Relaxed surfaces of K2FeF5 (Pnma)

Miller indices refer to the conventional cell with roughly a = 7.4 Å, b = 5.7 Å, c = 11.5 Å. A slab's termination, or an adsorbate's site, needn't be the most stable one. Unless it was free, the lattice is the bulk crystal's, which may come from another functional.

A (001) slab (20 F, 4 Fe and 8 K atoms), relaxed in r2SCAN:
32
Lattice="5.6584 0 0 0 7.3141 0 0 0 26.4162" pbc="T T F"
K 4.244 6.934 7.994
F 1.415 7.277 8.112
F 0.056 4.956 8.958
F 2.773 4.956 8.958
F 4.244 1.935 9.27
K 1.415 2.561 9.348
Fe 1.415 6.083 9.61
F 2.845 7.269 10.39
F 5.643 7.269 10.39
Fe 4.244 1.28 11.064
K 4.244 4.807 11.266
F 1.415 5.232 11.351
F 2.839 2.411 11.621
F 5.648 2.411 11.621
F 4.244 0.246 12.65
K 1.415 0.121 12.896
K 1.415 3.771 13.522
F 4.244 3.889 13.765
F 2.839 6.065 14.779
F 5.648 6.065 14.779
F 1.415 1.573 15.079
K 4.244 1.146 15.162
Fe 4.244 4.938 15.342
F 2.844 3.62 16.027
F 5.644 3.62 16.027
Fe 1.415 2.439 16.815
F 4.244 5.613 17.129
K 1.415 6.236 17.055
F 0.056 1.315 17.47
F 2.774 1.315 17.47
F 1.415 3.641 18.307
K 4.244 3.301 18.423

A (001) slab with CO added as an adsorbate (1 C, 20 F, 4 Fe, 8 K and 1 O atoms), relaxed in r2SCAN with the first 22 atoms held:
34
Lattice="5.6584 0 0 0 7.3141 0 0 0 26.4162" pbc="T T F"
K 4.244 6.934 6.744
F 1.415 7.277 6.862
F 0.056 4.956 7.708
F 2.773 4.956 7.708
F 4.244 1.935 8.02
K 1.415 2.561 8.098
Fe 1.415 6.083 8.36
F 2.845 7.269 9.14
F 5.643 7.269 9.14
Fe 4.244 1.28 9.814
K 4.244 4.807 10.016
F 1.415 5.232 10.101
F 2.839 2.411 10.371
F 5.648 2.411 10.371
F 4.244 0.246 11.4
K 1.415 0.121 11.646
K 1.415 3.771 12.272
F 4.244 3.889 12.515
F 2.839 6.065 13.529
F 5.648 6.065 13.529
F 1.415 1.573 13.829
K 4.244 1.146 13.912
Fe 4.243 4.938 14.092
F 2.843 3.621 14.781
F 5.646 3.622 14.781
Fe 1.415 2.439 15.56
K 1.407 6.226 15.813
F 4.243 5.617 15.878
F 0.062 1.311 16.222
F 2.778 1.309 16.214
F 1.416 3.621 17.068
K 4.256 3.311 17.198
C 2.514 1.374 19.015
O 1.702 0.598 19.1
